Relaxed structures from a DFT study of one NH3 molecule in amorphous SiO2 with one OH group to six Si (modelled as Si36O75H6)

They can include metastable forms, forms that only their symmetry keeps from distorting, and reference structures, such as a clean host or a free molecule. Many lattices were held, and may come from another functional. Learned potentials proposed many of the starting structures, and made any amorphous part.

A cell of the film with one added NH3 (9 H, 1 N, 75 O and 36 Si atoms), relaxed in r2SCAN+rVV10:
121
Lattice="12.1212 -0.1404 -0.359 -0.1419 11.7578 -0.3131 -0.3611 -0.3112 11.8695" pbc="T T T"
O 7.929 0.933 -0.191
O 9.318 9.814 -0.212
O 0.407 0.041 -0.004
Si 1.919 0.58 0.185
O 10.495 1.411 0.21
Si 7.579 4.309 0.267
O 8.795 3.314 0.642
O 7.883 5.832 0.647
Si 9.003 1.708 0.725
O 1.751 2.09 0.729
Si 2.176 3.639 0.713
O 2.516 11.34 0.92
O 6.283 3.709 1.018
O 3.471 7.674 1.177
O 3.688 3.651 1.254
Si 9.768 9.319 1.257
O 11.384 9.314 1.338
O 9.36 7.792 1.524
O 1.249 4.603 1.622
Si 5.04 4.165 1.924
Si 8.071 6.884 1.883
O 6.846 7.969 1.912
O 5.035 5.763 2.038
O 8.878 1.202 2.25
O 0.443 7.091 2.235
O 9.134 10.344 2.335
Si 2.095 10.951 2.449
Si 3.974 6.898 2.499
Si 0.213 8.624 2.704
O 1.623 9.419 2.673
Si 1.197 5.759 2.76
O 5.754 10.213 2.807
O 1.021 0.198 3.117
O 2.706 6.18 3.205
Si 6.143 8.682 3.175
Si 9.295 0.054 3.33
H 7.775 2.987 3.325
O 8.241 6.176 3.294
O 5.236 3.514 3.37
O 3.339 11.156 3.432
H 8.187 5.169 3.519
O 4.748 7.896 3.502
O 5.597 0.947 3.824
O 11.643 8.488 3.811
Si 4.904 11.184 3.781
O 10.787 0.34 3.892
N 8.147 3.67 3.98
O 0.395 5.182 4.032
O 0.325 2.558 4.068
H 9.099 3.389 4.211
Si 0.199 0.961 4.261
Si 4.868 2.308 4.349
H 7.433 0.6 4.413
O 3.256 2.191 4.394
O 7.112 8.73 4.453
O 8.271 0.135 4.575
H 7.595 3.618 4.835
Si 0.243 3.894 4.976
H 2.842 1.668 5.096
O 10.881 3.716 5.301
Si 11.152 8.685 5.329
O 5.018 10.806 5.346
O 9.564 9.006 5.43
O 0.886 0.6 5.692
O 5.516 2.644 5.786
Si 8.016 8.649 5.764
H 5.868 10.621 5.774
O 1.372 3.973 6.13
O 11.482 7.343 6.172
O -0.113 10.03 6.335
O 7.889 7.165 6.391
O 4.747 5.04 6.727
Si 0.391 11.503 6.712
Si 10.401 4.043 6.816
O 8.949 4.755 6.821
O 7.365 9.711 6.84
Si 4.881 3.457 7.028
H 5.367 5.646 7.156
O 3.398 2.829 7.315
O 11.528 5.034 7.441
O 11.467 0.335 7.493
Si 8.467 6.167 7.511
Si 1.955 3.537 7.571
Si 11.336 6.63 7.615
O 1.738 11.523 7.611
O 10.377 2.707 7.715
Si 11.575 1.761 8.25
O 9.814 6.818 8.16
O 0.904 2.527 8.268
O 5.888 3.192 8.259
Si 7.184 9.801 8.453
O 2.248 4.741 8.622
O 7.261 5.935 8.55
O 3.549 10.219 8.936
O 7.025 11.358 8.932
O 0.297 7.312 9.023
O 5.852 9.024 8.98
O 8.478 9.078 9.112
Si 2.105 10.907 9.056
H 7.307 5.276 9.264
O 0.931 9.839 9.357
O 11.425 1.555 9.84
Si 5.62 3.114 9.839
O 9.901 11.086 9.776
Si 4.679 9.629 9.93
Si 2.831 4.67 10.129
Si 0.348 8.531 10.085
O 4.235 3.856 10.191
O 10.946 8.66 10.18
Si 9.596 9.546 10.175
O 5.598 1.562 10.269
O 6.874 3.905 10.539
O 2.286 0.225 10.598
Si 6.46 0.231 10.583
O 3.071 6.154 10.687
O 5.32 10.835 10.822
Si 10.935 0.414 10.871
O 4.004 8.553 10.903
O 1.769 3.89 11.068
O 1.368 8.112 11.269
Si 2.882 7.546 11.471

A cell of the film with one added NH3 (9 H, 1 N, 75 O and 36 Si atoms), relaxed in r2SCAN+rVV10:
121
Lattice="12.1212 -0.1404 -0.359 -0.1419 11.7578 -0.3131 -0.3611 -0.3112 11.8695" pbc="T T T"
O 7.963 0.911 -0.156
O 9.3 9.585 -0.249
O 0.278 11.74 -0.213
Si 1.936 0.53 0.224
O 10.517 1.421 0.235
Si 7.62 4.367 0.178
O 8.81 3.351 0.566
O 7.927 5.894 0.579
Si 9.023 1.752 0.727
O 1.8 2.061 0.719
Si 2.232 3.608 0.751
O 6.276 3.798 0.851
O 2.55 11.324 0.98
O 3.463 7.638 1.167
O 3.727 3.597 1.344
O 11.393 9.233 1.316
Si 9.782 9.272 1.258
O 1.277 4.561 1.647
O 9.327 7.8 1.739
Si 5.116 4.156 1.895
Si 8.006 6.886 1.863
O 6.787 7.97 1.898
O 5.039 5.749 2.059
O 9.193 10.427 2.219
O 8.896 1.299 2.271
O 0.448 7.053 2.267
Si 3.957 6.869 2.499
Si 2.077 10.936 2.491
Si 0.224 8.59 2.72
O 1.633 9.391 2.687
Si 1.197 5.714 2.787
O 5.68 10.217 2.836
O 0.967 0.147 3.128
O 8.042 5.898 3.146
O 2.705 6.151 3.223
Si 6.088 8.69 3.167
Si 9.317 0.099 3.281
O 5.512 3.455 3.279
O 4.72 7.878 3.508
O 3.283 11.187 3.517
O 11.645 8.513 3.821
Si 4.849 11.177 3.848
O 10.766 0.396 3.94
O 5.606 0.911 3.903
O 0.414 2.544 4.075
O 0.383 5.158 4.055
H 7.979 6.207 4.058
O 3.351 2.363 4.245
H 7.375 0.478 4.277
Si 0.204 0.962 4.281
Si 4.966 2.357 4.302
O 7.121 8.702 4.404
O 8.242 0.086 4.496
H 2.85 2.001 4.989
Si 0.221 3.868 5.003
H 8.336 2.845 5.213
O 10.859 3.595 5.261
Si 11.134 8.702 5.338
O 9.545 9.078 5.386
O 4.979 10.748 5.396
O 0.887 0.578 5.702
Si 8.009 8.71 5.74
O 5.547 2.723 5.757
H 5.828 10.579 5.833
H 9.109 1.569 5.892
N 8.762 2.513 6.079
O 1.364 3.959 6.149
O 11.395 7.344 6.157
O 7.905 7.204 6.314
O -0.148 10.042 6.371
Si 10.123 3.826 6.721
Si 0.369 11.516 6.734
H 8 2.429 6.757
O 8.805 4.815 6.83
O 4.805 5.099 6.804
O 7.332 9.747 6.82
Si 4.904 3.501 7.016
O 3.421 2.875 7.283
O 11.314 4.946 7.275
H 5.446 5.658 7.274
O 11.448 0.394 7.48
Si 8.415 6.227 7.506
Si 1.957 3.541 7.586
Si 11.248 6.514 7.551
O 1.706 11.509 7.646
O 10.411 2.758 7.947
O 5.945 3.153 8.208
O 9.765 6.834 8.169
Si 11.617 1.78 8.325
O 0.959 2.502 8.312
Si 7.196 9.817 8.449
O 7.156 6.088 8.512
O 2.246 4.739 8.645
O 3.562 10.202 8.916
O 7.063 11.373 8.939
O 0.247 7.173 8.958
O 5.874 9.043 8.998
O 8.509 9.088 9.047
Si 2.092 10.836 9.057
H 7.202 5.459 9.254
O 0.957 9.715 9.302
Si 5.69 3.133 9.796
O 11.541 1.449 9.9
Si 4.685 9.644 9.935
O 9.912 11.03 9.878
Si 0.351 8.399 10.007
O 4.289 3.846 10.125
Si 2.887 4.664 10.127
O 10.969 8.59 10.134
Si 9.617 9.463 10.163
O 5.691 1.598 10.274
O 6.941 3.98 10.443
O 2.271 0.114 10.629
Si 6.502 0.242 10.597
O 3.191 6.144 10.667
O 5.326 10.865 10.81
Si 10.971 0.361 10.94
O 4.003 8.584 10.927
O 1.868 3.897 11.119
O 1.374 7.996 11.2
Si 2.907 7.52 11.454

A cell of the film with one added NH3 (9 H, 1 N, 75 O and 36 Si atoms), relaxed in r2SCAN+rVV10:
121
Lattice="12.1212 -0.1404 -0.359 -0.1419 11.7578 -0.3131 -0.3611 -0.3112 11.8695" pbc="T T T"
O 9.443 10.129 -0.216
O 7.856 0.992 -0.127
O 10.431 1.575 -0.028
O 0.446 0.252 0.08
Si 2.005 0.659 0.201
Si 7.471 4.299 0.273
Si 2.174 3.787 0.57
O 7.774 5.84 0.612
Si 9.01 1.767 0.686
O 2.049 2.188 0.729
O 8.73 3.367 0.661
O 3.672 4.222 0.942
O 2.537 11.343 0.908
O 6.203 3.725 1.065
O 3.587 7.401 1.174
O 9.214 7.926 1.19
Si 9.736 9.447 1.215
O 11.329 9.353 1.432
O 1.165 4.638 1.512
Si 8.081 6.941 1.761
Si 4.926 4.134 1.938
O 6.781 7.847 2.062
O 9.099 1.218 2.191
O 0.357 7.111 2.206
O 9.053 10.356 2.36
Si 2.117 10.933 2.433
O 5.084 5.619 2.549
Si 3.957 6.79 2.628
O 1.6 9.405 2.647
Si 1.104 5.756 2.689
Si 0.182 8.633 2.739
O 5.827 10.176 2.948
O 4.613 3.041 3.039
O 1.074 0.21 3.111
H 9.439 5.846 3.213
O 2.586 6.157 3.23
O 8.563 6.249 3.152
Si 9.344 0.085 3.329
Si 6.092 8.62 3.301
H 8.541 3.291 3.398
O 3.385 11.051 3.387
O 4.639 7.923 3.561
O 10.846 0.226 3.919
N 7.679 3.407 3.93
O 0.22 5.131 3.885
O 11.651 8.434 3.87
Si 4.896 11.099 3.904
O 5.621 0.861 4.11
O 0.293 2.506 4.147
H 7.618 4.397 4.168
H 7.426 0.641 4.344
Si 0.247 0.901 4.297
Si 4.749 2.213 4.392
O 8.312 0.281 4.546
O 7.062 8.587 4.576
O 3.209 1.838 4.728
H 7.825 2.919 4.813
Si 0.163 3.909 4.93
O 10.817 3.788 5.28
Si 11.133 8.633 5.387
O 4.881 10.605 5.444
O 9.543 8.977 5.457
H 2.975 1.427 5.569
O 5.44 3.026 5.602
O 0.935 0.455 5.698
Si 8.011 8.607 5.857
H 5.71 10.477 5.93
O 1.34 4.13 6.019
O 11.404 7.279 6.234
O -0.113 9.939 6.428
O 7.926 7.135 6.505
Si 0.425 11.417 6.741
Si 10.367 4.024 6.816
O 8.914 4.723 6.916
O 7.37 9.679 6.926
Si 4.9 3.635 6.991
O 4.853 5.249 6.967
O 3.406 3.01 7.219
Si 1.934 3.653 7.442
O 11.517 0.308 7.478
O 11.498 4.988 7.491
H 5.517 5.73 7.488
O 10.38 2.645 7.645
Si 8.465 6.126 7.629
O 1.769 11.429 7.649
Si 11.317 6.581 7.695
O 0.928 2.551 8.065
Si 11.638 1.768 8.157
O 5.879 3.126 8.186
O 9.812 6.757 8.297
O 2.17 4.839 8.518
Si 7.227 9.786 8.545
O 7.237 5.921 8.652
O 3.585 10.145 9.006
O 7.048 11.343 9.011
O 0.29 7.29 9.077
O 5.919 8.989 9.105
Si 2.148 10.856 9.108
O 8.562 9.113 9.176
H 7.248 5.254 9.362
O 0.984 9.799 9.474
O 10.105 11.121 9.653
O 11.586 1.624 9.759
Si 5.548 3.066 9.763
O 4.127 3.777 10.026
Si 2.775 4.682 10.008
Si 4.712 9.586 10.024
O 5.544 1.523 10.23
Si 0.394 8.478 10.171
Si 9.715 9.64 10.175
O 11.002 8.666 10.287
O 6.75 3.876 10.545
O 2.331 0.226 10.598
Si 6.432 0.233 10.628
O 3.127 6.139 10.581
Si 11.011 0.523 10.787
O 1.632 3.943 10.9
O 5.317 10.826 10.891
O 4.05 8.518 11.02
O 1.42 8.012 11.34
Si 2.945 7.443 11.504

A cell of the film with one added NH3 (9 H, 1 N, 75 O and 36 Si atoms), relaxed in r2SCAN+rVV10:
121
Lattice="12.1212 -0.1404 -0.359 -0.1419 11.7578 -0.3131 -0.3611 -0.3112 11.8695" pbc="T T T"
O 9.41 9.876 -0.257
O 7.88 0.917 -0.118
Si 1.922 0.54 0.187
O 10.467 1.334 0.192
Si 7.602 4.229 0.189
O 7.916 5.766 0.532
O 1.736 2.047 0.736
O 8.807 3.269 0.674
Si 2.183 3.589 0.699
Si 9.002 1.658 0.766
O 6.261 3.687 0.888
O 2.518 11.285 0.908
O 3.565 7.569 1.163
Si 9.821 9.319 1.196
O 3.681 3.575 1.278
O 9.404 7.769 1.311
O 11.425 9.295 1.358
O 1.258 4.574 1.592
Si 8.216 6.789 1.753
Si 5.067 4.048 1.89
O 5.055 5.635 2.136
O 6.942 7.731 2.061
O 0.42 7.038 2.246
O 8.93 1.149 2.291
O 9.132 10.265 2.308
Si 2.15 10.872 2.443
Si 4.001 6.806 2.515
Si 1.197 5.707 2.75
Si 0.238 8.579 2.718
O 1.662 9.34 2.666
O 5.89 10.055 2.849
O 8.607 5.975 3.103
O 1.107 0.129 3.168
H 9.423 5.462 3.152
O 2.696 6.143 3.203
Si 9.332 -0.031 3.336
O 5.382 3.316 3.279
Si 6.217 8.528 3.26
O 3.444 10.998 3.367
O 4.788 7.789 3.529
O 5.684 0.793 3.811
O 11.671 8.441 3.829
Si 4.99 11.041 3.775
O 10.841 0.194 3.877
O 0.387 5.108 4.008
O 0.291 2.485 4.056
H 6.25 5.038 4.158
Si 0.23 0.887 4.273
O 3.327 2.067 4.279
Si 4.946 2.16 4.301
H 7.499 0.514 4.448
O 8.32 0.014 4.593
O 7.165 8.516 4.559
H 6.887 6.331 4.937
Si 0.224 3.824 4.965
H 2.892 1.701 5.064
N 6.497 5.406 5.071
O 10.854 3.723 5.273
O 5.053 10.66 5.341
H 7.272 4.829 5.4
Si 11.2 8.666 5.354
O 9.618 9.035 5.437
O 0.896 0.583 5.724
O 5.508 2.483 5.77
H 5.89 10.559 5.82
Si 8.098 8.663 5.858
H 5.249 5.242 6.01
O 1.367 3.861 6.106
O 11.485 7.317 6.202
O -0.041 9.992 6.353
O 4.487 4.842 6.584
O 8.05 7.242 6.606
Si 0.417 11.48 6.742
Si 10.421 4.031 6.806
O 8.998 4.797 6.888
O 7.408 9.768 6.854
Si 4.791 3.322 6.964
O 3.349 2.619 7.323
O 11.598 4.986 7.416
O 11.468 0.281 7.515
Si 1.959 3.434 7.552
Si 11.434 6.578 7.644
O 1.763 11.506 7.636
O 10.373 2.677 7.68
Si 8.577 6.177 7.691
Si 11.553 1.726 8.247
O 5.833 3.143 8.195
O 0.88 2.478 8.277
O 9.965 6.761 8.306
Si 7.232 9.79 8.476
O 2.29 4.639 8.592
O 7.436 5.949 8.779
O 3.591 10.196 8.942
O 0.427 7.271 9.014
O 5.902 9.004 8.984
O 7.087 11.331 8.995
O 8.536 9.036 9.086
Si 2.149 10.886 9.071
H 7.392 5.169 9.358
O 0.993 9.803 9.383
O 9.968 11.052 9.69
O 11.398 1.558 9.843
Si 5.632 3.05 9.777
Si 4.713 9.584 9.931
Si 2.867 4.604 10.1
Si 0.424 8.482 10.091
Si 9.674 9.521 10.122
O 5.595 1.5 10.23
O 4.28 3.813 10.205
O 11.012 8.617 10.163
O 6.944 3.78 10.458
O 2.314 0.202 10.613
Si 6.463 0.196 10.614
O 3.083 6.095 10.653
O 5.335 10.784 10.843
Si 10.938 0.385 10.85
O 4.046 8.489 10.891
O 1.809 3.829 11.053
O 1.42 8.061 11.298
Si 2.932 7.474 11.463
O 0.048 -0.297 11.852

A cell of the film (6 H, 75 O and 36 Si atoms), relaxed in r2SCAN+rVV10:
117
Lattice="12.1212 -0.1404 -0.359 -0.1419 11.7578 -0.3131 -0.3611 -0.3112 11.8695" pbc="T T T"
O 9.311 9.751 -0.208
O 7.938 0.927 -0.132
O 0.402 0.097 0.057
Si 7.572 4.399 0.107
Si 1.931 0.596 0.204
O 10.475 1.524 0.179
O 7.94 5.931 0.457
O 8.696 3.368 0.639
O 1.807 2.122 0.71
Si 2.188 3.683 0.696
O 6.154 3.994 0.718
Si 8.99 1.772 0.753
O 2.522 11.351 0.941
O 3.544 7.382 1.159
O 3.661 3.758 1.308
Si 9.738 9.35 1.295
O 11.349 9.341 1.407
O 1.205 4.631 1.568
O 9.316 7.829 1.628
Si 8.037 6.868 1.792
Si 5.093 4.106 1.904
O 6.761 7.859 1.963
O 0.386 7.099 2.221
O 8.936 1.287 2.287
O 9.074 10.411 2.306
O 5.049 5.605 2.474
Si 2.1 10.944 2.465
Si 3.948 6.783 2.61
Si 1.125 5.753 2.737
Si 0.2 8.626 2.731
O 1.623 9.401 2.655
O 5.749 10.175 2.918
O 5.569 3.047 3.001
O 1.024 0.179 3.141
O 8.135 5.941 3.116
Si 6.095 8.623 3.232
H 8.891 5.369 3.29
O 2.603 6.17 3.272
Si 9.292 0.105 3.351
O 4.665 7.897 3.533
O 3.334 11.14 3.459
O 10.797 0.291 3.917
O 11.662 8.453 3.855
O 0.264 5.145 3.958
Si 4.854 11.058 3.953
O 0.32 2.519 4.099
O 3.374 2.301 4.195
O 5.63 0.799 4.25
Si 0.204 0.921 4.299
Si 4.995 2.294 4.29
H 7.408 0.532 4.497
O 7.116 8.614 4.473
O 8.3 0.162 4.613
Si 0.158 3.884 4.946
H 2.89 2.166 5.021
O 10.799 3.723 5.266
Si 11.146 8.66 5.368
O 9.559 9.019 5.435
O 4.849 10.457 5.449
O 5.528 3.029 5.611
O 0.889 0.546 5.724
Si 8.024 8.616 5.789
H 5.675 10.325 5.939
O 1.305 4.005 6.084
O 11.411 7.309 6.22
O 7.97 7.121 6.388
O -0.089 9.973 6.384
Si 0.427 11.446 6.746
Si 10.365 3.992 6.804
O 8.914 4.693 6.877
O 7.329 9.638 6.879
Si 4.893 3.579 6.98
O 4.773 5.188 7.023
O 3.395 2.918 7.137
O 11.499 4.983 7.437
O 11.511 0.269 7.544
Si 1.935 3.55 7.502
H 5.492 5.681 7.453
Si 8.46 6.118 7.54
O 1.779 11.442 7.64
O 10.4 2.637 7.674
Si 11.308 6.573 7.659
O 5.878 3.048 8.15
Si 11.611 1.726 8.236
O 0.935 2.487 8.204
O 9.796 6.735 8.246
O 7.202 5.939 8.531
Si 7.214 9.758 8.504
O 2.219 4.723 8.58
O 3.587 10.162 9.012
O 7.059 11.316 8.982
O 0.281 7.255 9.056
O 5.903 8.982 9.091
O 8.552 9.068 9.103
Si 2.138 10.848 9.097
H 7.229 5.269 9.242
O 0.982 9.768 9.418
Si 5.657 3.068 9.74
O 11.462 1.559 9.833
O 9.922 11.085 9.842
Si 4.716 9.597 10.024
O 4.263 3.813 10.062
Si 2.877 4.658 10.055
Si 0.387 8.46 10.133
O 10.995 8.647 10.24
Si 9.642 9.531 10.204
O 5.655 1.548 10.27
O 6.941 3.902 10.368
O 2.287 0.195 10.613
Si 6.493 0.214 10.622
O 3.177 6.152 10.56
Si 10.94 0.457 10.896
O 5.344 10.834 10.88
O 1.829 3.925 11.047
O 4.046 8.543 11.034
O 1.418 8.004 11.301
Si 2.945 7.45 11.486

A cell of the film with one added NH3 (9 H, 1 N, 75 O and 36 Si atoms), relaxed in r2SCAN+rVV10:
121
Lattice="11.6697 0.0801 -0.1627 0.0801 11.7104 -0.3259 -0.1618 -0.3244 12.2447" pbc="T T T"
O 9.51 11.697 -0.4
H 11.374 4.4 -0.252
O 7.92 6.926 -0.195
O 1.95 2.777 0.007
Si 1.911 4.368 0.239
O 1.662 8.518 0.151
Si 1.671 1.223 0.303
O 0.097 0.998 0.397
Si 5.323 2.548 0.477
O 9.581 2.557 0.479
O 4.821 1.014 0.734
O 6.923 2.599 0.652
Si 10.26 1.09 0.777
Si 8.249 7.067 1.371
O 4.622 3.487 1.576
O 2.382 0.75 1.684
O 9.685 6.34 1.664
Si 1.321 8.593 1.742
O 2.236 4.662 1.797
O 4.307 10.586 1.844
Si 3.948 0.441 1.992
O 8.418 8.582 1.976
O 0.378 9.888 1.975
O 0.551 7.208 2.115
O 7.025 6.362 2.194
O 10.262 0.815 2.367
Si 3.683 4.442 2.481
O 4.418 5.851 2.62
O 2.667 8.697 2.642
Si 10.892 6.756 2.687
O 5.284 8.305 2.651
H 0.447 10.432 2.772
Si 4.111 9.378 2.908
Si 5.673 6.773 2.987
O 4.363 1.205 3.336
O 11.234 5.446 3.549
Si 8.987 8.818 3.492
O 10.353 7.957 3.645
Si 10.722 1.298 3.836
O 11.087 2.869 3.81
O 3.448 3.689 3.884
O 9.233 10.352 3.882
O 4.235 9.937 4.427
O 0.386 0.372 4.451
Si 3.872 2.245 4.459
Si 10.736 4.275 4.522
O 5.913 6.589 4.583
O 7.935 8.239 4.556
O 7.056 0.009 4.922
O 9.548 1.067 4.927
O 9.141 4.348 4.878
Si 8.69 11.481 4.917
H 6.526 0.784 5.152
O 2.609 1.639 5.238
O 5.19 2.432 5.367
Si 7.032 7.322 5.497
Si 1.459 0.595 5.664
O 2.202 10.877 5.734
O 11.54 4.416 5.924
Si 3.755 10.394 5.903
Si 8.362 4.668 6.281
O 7.897 6.207 6.262
O 7.121 3.682 6.528
O 8.92 11.024 6.466
O 6.37 8.295 6.578
Si 5.585 3.248 6.706
O 4.508 -0.038 6.804
O 0.707 1.259 6.912
O 4.59 4.516 6.852
O 3.957 9.187 6.968
O 9.422 4.498 7.487
Si 11.033 4.572 7.458
Si 5.176 8.345 7.652
O 11.127 10.32 7.718
O 2.394 5.739 7.826
Si 9.824 11.287 7.779
O 5.411 2.195 7.92
O 1.093 8.139 7.862
Si 3.977 5.441 8.03
O 4.683 6.876 8.046
O 10.179 1.14 8.123
O 11.502 5.972 8.09
H 9.524 7.434 8.148
Si 4.763 0.747 8.213
Si -0.003 1.686 8.291
O -0.038 3.278 8.487
Si 1.244 6.648 8.502
Si 0.678 9.502 8.644
H 8.42 8.554 8.667
O 1.964 10.481 8.705
N 8.896 7.687 8.908
O 3.372 0.916 9.03
O 5.808 9.012 8.972
O 5.782 -0.094 9.127
H 7.894 6.552 9.238
O 9.044 10.982 9.155
O 4.205 4.59 9.37
O 0.809 1.113 9.55
O 7.231 5.807 9.545
H 9.462 7.846 9.744
Si 2.124 0.194 9.75
Si 5.8 10.365 9.841
O 1.498 6.852 10.095
O 0.254 9.142 10.175
O 7.952 1.393 10.734
O 4.448 10.293 10.701
O 7.103 10.56 10.781
Si 8.308 -0.199 10.863
Si 4.355 4.33 10.939
Si 7.153 5.426 11.084
Si 0.63 7.836 11.079
O 4.702 2.752 11.251
O 10.872 7.256 11.315
O 2.205 0.056 11.358
O 7.999 4.04 11.383
H 4.319 10.978 11.373
O 5.595 5.181 11.536
O 2.939 4.718 11.624
H 10.945 6.363 11.693
Si 8.029 2.527 11.909
O 0.28 4.62 12.083

A cell of the film with one added NH3 (9 H, 1 N, 75 O and 36 Si atoms), relaxed in r2SCAN+rVV10:
121
Lattice="11.6697 0.0801 -0.1627 0.0801 11.7104 -0.3259 -0.1618 -0.3244 12.2447" pbc="T T T"
O 9.523 11.683 -0.363
O 1.99 2.835 -0.055
O 7.953 6.928 -0.148
Si 1.944 4.429 0.182
O 1.626 8.496 0.179
Si 1.645 1.299 0.275
O 0.067 1.099 0.364
Si 5.281 2.583 0.49
O 9.51 2.529 0.612
O 6.882 2.598 0.693
O 4.756 1.056 0.751
Si 10.261 1.092 0.812
Si 8.259 7.062 1.427
H 6.63 10.775 1.389
O 4.583 3.545 1.567
O 2.307 0.834 1.683
O 2.203 4.747 1.742
O 9.657 6.278 1.734
H 7.064 0.613 1.819
Si 1.272 8.564 1.764
O 4.18 10.616 1.835
H 8.161 11.086 1.808
N 7.204 11.41 1.943
Si 3.857 0.483 2.001
O 8.49 8.572 2.027
O 0.308 9.841 2.013
O 0.514 7.167 2.12
O 6.987 6.411 2.218
O 10.297 0.748 2.388
Si 3.623 4.488 2.472
O 5.233 8.354 2.608
O 4.384 5.879 2.658
Si 10.893 6.678 2.729
O 2.611 8.685 2.675
H 0.394 10.392 2.804
Si 4.04 9.403 2.909
Si 5.627 6.832 2.998
O 4.293 1.226 3.343
O 11.28 5.366 3.562
Si 9.056 8.779 3.558
O 10.363 7.841 3.734
H 6.97 11.568 3.673
O 11.079 2.811 3.839
O 3.319 3.694 3.835
Si 10.725 1.238 3.869
O 9.399 10.295 3.943
O 4.194 9.959 4.424
O 0.399 0.333 4.479
Si 3.812 2.285 4.456
Si 10.742 4.219 4.54
O 5.858 6.697 4.595
O 7.93 8.279 4.581
O 7.163 11.593 4.661
O 9.547 1.01 4.95
O 9.146 4.335 4.881
Si 8.72 11.399 4.958
O 2.582 1.663 5.279
O 5.129 2.549 5.316
Si 7.01 7.371 5.514
Si 1.448 0.603 5.702
O 2.194 10.896 5.789
Si 3.75 10.407 5.918
O 11.515 4.364 5.96
O 7.856 6.208 6.226
Si 8.338 4.68 6.255
O 7.114 3.69 6.533
O 8.916 10.983 6.515
O 6.384 8.325 6.626
Si 5.565 3.277 6.671
O 4.503 -0.036 6.821
O 4.611 4.583 6.833
O 0.66 1.289 6.921
O 3.954 9.184 6.963
O 9.377 4.573 7.506
Si 11 4.58 7.478
Si 5.177 8.378 7.683
O 11.136 10.325 7.754
Si 9.812 11.261 7.822
O 5.371 2.231 7.888
O 2.401 5.76 7.852
O 1.103 8.147 7.894
Si 3.989 5.474 8.025
O 11.507 5.962 8.106
O 4.697 6.906 8.096
Si 4.764 0.773 8.206
O 10.151 1.122 8.163
Si -0.043 1.685 8.312
O 11.54 3.36 8.383
Si 1.236 6.655 8.525
Si 0.681 9.505 8.679
O 1.966 10.487 8.735
O 3.373 0.932 9.037
O 5.769 9.063 9.006
O 5.793 -0.035 9.145
H 8.213 5.616 9.097
O 9.045 10.966 9.204
O 4.24 4.586 9.339
O 0.811 1.134 9.55
O 7.387 5.794 9.567
Si 2.126 0.211 9.754
Si 5.791 10.422 9.857
O 1.45 6.837 10.126
O 0.254 9.144 10.207
O 4.437 10.37 10.72
O 7.973 1.397 10.789
O 7.078 10.603 10.828
Si 8.316 -0.205 10.901
Si 4.406 4.36 10.906
Si 7.229 5.426 11.128
Si 0.58 7.826 11.108
O 4.748 2.79 11.246
H -0.044 4.336 11.179
O 2.186 0.091 11.367
O 8.023 4.027 11.439
O 10.816 7.272 11.355
H 4.293 11.074 11.367
O 5.646 5.248 11.458
O 3.014 4.764 11.61
H 10.874 6.441 11.853
Si 8.019 2.513 11.978
O 0.326 4.683 12.003

A cell of the film with one added NH3 (9 H, 1 N, 75 O and 36 Si atoms), relaxed in r2SCAN+rVV10:
121
Lattice="11.6697 0.0801 -0.1627 0.0801 11.7104 -0.3259 -0.1618 -0.3244 12.2447" pbc="T T T"
O 9.439 11.686 -0.395
O 7.681 7.141 -0.126
O 1.958 2.695 0.035
O 0.334 4.791 -0.005
O 1.665 8.475 0.037
Si 1.618 1.147 0.313
Si 1.868 4.28 0.27
O 0.041 0.974 0.438
Si 5.397 2.571 0.421
H 11.334 4.465 0.408
O 6.979 2.454 0.52
O 9.556 2.564 0.454
O 4.75 1.067 0.639
Si 10.178 1.09 0.77
Si 8.173 7.177 1.408
O 4.745 3.518 1.563
O 9.645 6.478 1.551
Si 1.323 8.589 1.623
O 2.36 0.659 1.675
O 2.302 4.603 1.792
O 0.363 9.875 1.833
O 4.365 10.579 1.762
Si 3.952 0.427 1.911
O 0.558 7.204 2.028
O 8.342 8.659 2.074
O 7.041 6.373 2.273
O 10.156 0.792 2.36
Si 3.755 4.408 2.473
O 2.664 8.721 2.526
Si 10.87 6.813 2.587
O 5.277 8.297 2.615
H 0.426 10.437 2.618
O 4.428 5.841 2.678
Si 4.11 9.384 2.826
Si 5.668 6.788 3.028
O 4.396 1.18 3.252
O 11.136 5.448 3.396
O 10.402 8.011 3.578
Si 9.008 8.841 3.555
O 10.993 2.885 3.724
Si 10.655 1.306 3.799
O 3.51 3.641 3.868
O 9.239 10.363 3.976
O 0.337 0.387 4.376
Si 3.898 2.176 4.406
Si 10.658 4.305 4.412
O 4.201 9.932 4.354
O 5.895 6.674 4.631
O 8.059 8.162 4.655
O 9.074 4.419 4.822
O 7.033 0.016 4.947
O 9.518 1.106 4.937
Si 8.665 11.523 4.957
H 6.497 0.811 5.082
O 2.613 1.56 5.144
O 5.211 2.316 5.338
Si 1.436 0.547 5.571
Si 7.044 7.338 5.56
O 2.141 10.811 5.642
O 11.504 4.454 5.789
Si 3.698 10.342 5.835
Si 8.324 4.647 6.258
O 7.786 6.16 6.37
O 7.119 3.614 6.514
O 8.885 11.113 6.513
O 6.408 8.369 6.611
Si 5.588 3.141 6.677
O 4.412 -0.087 6.774
O 0.704 1.218 6.828
O 4.557 4.38 6.806
O 3.918 9.112 6.881
Si 11.048 4.575 7.337
O 9.434 4.44 7.422
Si 5.136 8.304 7.6
O 2.398 5.767 7.667
O 11.134 10.346 7.656
O 1.09 8.153 7.75
Si 9.832 11.303 7.802
O 5.445 2.089 7.894
Si 3.952 5.384 7.923
O 4.769 6.765 7.877
O 11.509 5.969 7.976
Si 4.781 0.644 8.184
O 10.231 1.161 8.17
Si 0.063 1.682 8.219
O 0.017 3.284 8.347
Si 1.245 6.657 8.372
Si 0.67 9.494 8.569
O 1.959 10.474 8.653
O 5.909 11.438 8.659
O 5.633 8.867 9.025
O 3.46 0.842 9.101
H 7.253 6.546 9.239
O 9.1 10.97 9.184
O 4.113 4.597 9.311
O 0.91 1.169 9.475
Si 2.149 0.159 9.745
H 9.618 2.489 9.657
H 8.876 3.948 9.67
O 7.332 5.696 9.688
Si 5.782 10.278 9.799
O 1.529 6.837 9.962
O 0.235 9.091 10.084
N 9.334 3.255 10.272
Si 8.335 11.464 10.528
H 10.18 3.703 10.633
O 7.828 1.309 10.677
O 4.444 10.397 10.678
O 7.103 10.428 10.712
Si 4.229 4.401 10.898
Si 0.629 7.779 10.968
O 4.733 2.885 11.242
O 10.913 7.127 11.205
O 2.1 -0.024 11.345
Si 6.944 5.556 11.263
H 4.434 11.115 11.333
O 2.76 4.672 11.529
O 5.325 5.458 11.47
H 11.023 6.264 11.639
Si 8.092 2.602 11.726
O 7.628 4.196 11.768
